Relaxed structures: P63/mmc Zr(0001) on R-3c Ga2O3(0001)

7 cells of Zr(0001) on 3 of Ga2O3(0001), with [1-540] along [10-10]; the film is strained by +0.9% and +0.9% in the plane and −0.5% along its normal. The learned potential PET-MAD placed the film on the substrate, for up to three pairs of terminations. DFT then relaxed up to 6 Å on each side of the interface, with the rest of the substrate held and the rest of the film rigid, and the same atoms of each slab alone.

The interface (Ga48O72Zr35), relaxed in r2SCAN+rVV10:
155
Lattice="0 8.6351 0 -7.4782 -4.3175 0 0 0 43.2" pbc="T T F"
Ga -2.493 -1.439 7.401
Ga -4.986 2.878 7.401
Ga 0 2.878 7.401
O -5.712 -1.377 7.535
O -3.431 0.06 7.536
O -5.817 1.317 7.537
O -0.831 1.317 7.537
O -3.219 2.94 7.535
O -5.924 4.377 7.536
O -0.939 4.377 7.536
O -3.324 5.635 7.537
O -0.726 7.258 7.535
Ga -4.987 -2.879 8.425
Ga -2.494 1.438 8.425
Ga -0.001 5.756 8.425
Ga -4.986 0 8.778
Ga -0.001 0 8.778
Ga -2.493 4.318 8.778
O -6.526 -2.884 9.776
O -4.22 -1.541 9.775
O -6.703 0.106 9.775
O -1.718 0.107 9.775
O -4.033 1.434 9.776
O -6.713 2.776 9.775
O -1.727 2.776 9.775
O -4.21 4.424 9.775
O -1.54 5.751 9.776
Ga -2.494 -1.439 10.632
Ga -4.986 2.879 10.632
Ga -0.001 2.879 10.632
Ga -4.986 -2.878 11.194
Ga -2.493 1.44 11.194
Ga 0 5.757 11.194
O -5.966 -1.439 12.025
O -3.249 -0.129 12.025
O -5.742 1.568 12.025
O -0.756 1.568 12.025
O -3.473 2.878 12.025
O -5.742 4.188 12.025
O -0.756 4.188 12.025
O -3.249 5.886 12.025
O -0.98 7.196 12.025
Ga -4.986 0 12.85
Ga 0 0 12.85
Ga -2.493 4.318 12.85
Ga -2.493 -1.439 13.438
Ga -4.986 2.878 13.438
Ga 0 2.878 13.438
O -6.722 -3.008 14.262
O -4.229 -1.31 14.262
O -6.498 0 14.262
O -1.513 0 14.262
O -4.229 1.31 14.262
O -6.722 3.008 14.262
O -1.736 3.008 14.262
O -4.005 4.318 14.262
O -1.736 5.628 14.262
Ga -4.986 -2.878 15.086
Ga -2.493 1.439 15.086
Ga 0 5.757 15.086
Ga -4.986 0 15.675
Ga 0 0 15.675
Ga -2.493 4.318 15.675
O -5.742 -1.568 16.499
O -3.249 0.129 16.499
O -5.966 1.439 16.499
O -0.98 1.439 16.499
O -3.249 2.749 16.499
O -5.742 4.447 16.499
O -0.756 4.447 16.499
O -3.473 5.757 16.499
O -0.756 7.067 16.499
Ga -2.493 -1.439 17.323
Ga -4.986 2.878 17.323
Ga 0 2.878 17.323
Ga -4.986 -2.878 17.912
Ga -2.493 1.439 17.912
Ga 0 5.757 17.912
O -6.725 -2.755 18.749
O -4.01 -1.414 18.745
O -6.732 -0.141 18.723
O -1.743 -0.115 18.744
O -4.215 1.557 18.739
O -6.485 2.863 18.704
O -1.512 2.871 18.726
O -4.211 4.191 18.729
O -1.738 5.905 18.714
Ga -5.016 0.008 19.538
Ga -7.47 4.284 19.519
Ga -2.47 4.329 19.519
Ga -4.926 2.845 20.15
Ga -2.503 -1.361 20.179
Ga -0.026 2.863 20.163
O -5.73 1.3 20.925
O -5.976 4.275 20.879
O -0.973 4.351 20.906
O -3.269 5.696 20.931
O -0.761 7.352 20.941
O -5.702 -1.31 20.962
O -0.796 1.354 21.043
O -3.237 3.018 21.016
O -3.417 0.028 21.132
Ga -5.032 5.679 21.652
Ga -7.471 1.459 21.797
Ga -2.486 1.499 22.095
Ga -0.031 0.018 22.324
Ga -2.474 4.467 22.293
Ga -4.964 0.01 22.352
O -6.404 -2.847 23.053
O -6.694 0.164 23.133
O -6.737 2.788 23.11
O -4.181 4.621 23.128
O -1.442 5.748 23.176
O -4.09 1.454 23.328
O -1.832 2.966 23.293
O -1.498 0.333 23.474
O -4.364 -1.104 23.829
Ga -7.418 -1.433 23.942
Ga -5.082 2.962 24.007
Zr -4.957 -2.814 24.815
Zr -0.202 5.761 24.807
Zr -4.293 0.335 25.389
Zr -2.414 3.275 25.394
Zr -1.022 0.313 25.461
Ga -2.618 5.876 26.373
Zr -5.835 3.4 26.544
Zr -7.02 -1.409 26.556
Zr -2.573 1.508 28.035
Zr -4.446 -1.21 28.236
Zr -1.23 7.214 28.252
Zr -5.755 1.514 28.408
Zr -0.841 4.111 28.465
Zr -3.774 4.397 28.491
Zr -6.958 -3.464 28.639
Zr -6.577 -1.718 30.933
Zr -1.235 0.132 30.933
Zr -4.44 0.749 30.933
Zr -2.303 3.216 30.933
Zr -5.508 3.833 30.933
Zr -0.167 5.683 30.933
Zr -3.372 6.3 30.933
Zr -6.935 -3.574 33.533
Zr -4.798 -1.107 33.533
Zr -2.662 1.361 33.533
Zr -5.867 1.977 33.533
Zr -0.525 3.828 33.533
Zr -3.73 4.445 33.533
Zr -1.593 6.912 33.533
Zr -6.589 -1.722 35.948
Zr -1.248 0.128 35.948
Zr -4.453 0.745 35.948
Zr -2.316 3.212 35.948
Zr -5.521 3.829 35.948
Zr -0.179 5.68 35.948
Zr -3.385 6.296 35.948

The strained slab of P63/mmc Zr(0001) alone (Zr35), relaxed in r2SCAN+rVV10:
35
Lattice="0 8.6351 0 -7.4782 -4.3175 0 0 0 23.04" pbc="T T F"
Zr -7.006 -1.698 6.504
Zr -1.664 0.152 6.504
Zr -4.869 0.769 6.504
Zr -2.733 3.236 6.504
Zr -5.938 3.853 6.504
Zr -0.596 5.703 6.504
Zr -3.801 6.32 6.504
Zr -7.383 -3.497 8.905
Zr -5.246 -1.029 8.905
Zr -3.109 1.438 8.905
Zr -6.314 2.055 8.905
Zr -0.973 3.905 8.905
Zr -4.178 4.522 8.905
Zr -2.041 6.989 8.905
Zr -7.011 -1.65 11.515
Zr -1.669 0.2 11.515
Zr -4.874 0.817 11.515
Zr -2.738 3.284 11.515
Zr -5.942 3.901 11.515
Zr -0.601 5.752 11.515
Zr -3.806 6.368 11.515
Zr -7.369 -3.506 14.116
Zr -5.232 -1.038 14.116
Zr -3.096 1.429 14.116
Zr -6.301 2.045 14.116
Zr -0.959 3.896 14.116
Zr -4.164 4.513 14.116
Zr -2.028 6.98 14.116
Zr -7.024 -1.654 16.531
Zr -1.682 0.197 16.531
Zr -4.887 0.813 16.531
Zr -2.751 3.28 16.531
Zr -5.955 3.897 16.531
Zr -0.614 5.748 16.531
Zr -3.819 6.364 16.531
